Relaxed point defects in LiIrIn2 (Fm-3m)

Each is one defect in a periodic cell, named by the atoms that it adds and removes. Nearby atoms may have rearranged, and its site needn't be the most stable one. Unless it was free, the lattice is the bulk crystal's, which may come from another functional.

One Li vacancy (In32Ir16Li15), relaxed in r2SCAN:
63
Lattice="-6.4787 6.4787 -6.4787 6.4787 6.4787 -6.4787 6.4787 -6.4787 -6.4787" pbc="T T T"
In 4.849 4.849 -14.574
Li 3.214 3.214 -12.957
Ir 6.479 3.239 -12.957
Ir 3.239 6.479 -12.957
In 1.566 1.566 -11.391
In 4.862 1.63 -11.328
In 8.095 1.63 -11.328
In 4.849 4.849 -11.341
In 1.63 4.862 -11.328
In 1.63 8.095 -11.328
Ir 0 0 -9.661
Li 3.214 0 -9.744
Ir 6.479 0 -9.718
Li 9.744 0 -9.744
Li 0 3.214 -9.744
Ir 3.239 3.239 -9.718
Li 6.479 3.265 -9.692
Ir 0 6.479 -9.718
Li 3.265 6.479 -9.692
Li 0 9.744 -9.744
In 1.63 -1.63 -8.095
In 4.849 -1.617 -8.108
In 8.108 -1.617 -8.108
In -1.63 1.63 -8.095
In 1.63 1.63 -8.095
In 4.849 1.617 -8.108
In 8.108 1.617 -8.108
In -1.617 4.849 -8.108
In 1.617 4.849 -8.108
In -1.617 8.108 -8.108
In 1.617 8.108 -8.108
In 4.913 4.913 -8.045
Li 3.265 -3.265 -6.479
Ir 6.479 -3.182 -6.479
Li 0 0 -6.479
Ir 3.239 0 -6.479
Li 6.479 0 -6.479
Ir 0 3.239 -6.479
Ir 6.479 3.182 -6.479
Li -3.265 3.265 -6.479
Li 3.265 3.265 -6.479
Ir -3.182 6.479 -6.479
Li 0 6.479 -6.479
Ir 3.182 6.479 -6.479
In 4.913 -4.913 -4.913
In 1.63 -1.63 -4.862
In -1.63 1.63 -4.862
In 1.63 1.63 -4.862
In -4.913 4.913 -4.913
In 4.913 4.913 -4.913
In 4.849 -1.617 -4.849
In 4.849 1.617 -4.849
In -1.617 4.849 -4.849
In 1.617 4.849 -4.849
Ir 0 0 -3.297
Ir 3.239 -3.239 -3.239
Li 3.214 0 -3.214
Ir -3.239 3.239 -3.239
Li 0 3.214 -3.214
Ir 3.239 3.239 -3.239
In 1.566 -1.566 -1.566
In -1.566 1.566 -1.566
In 1.566 1.566 -1.566
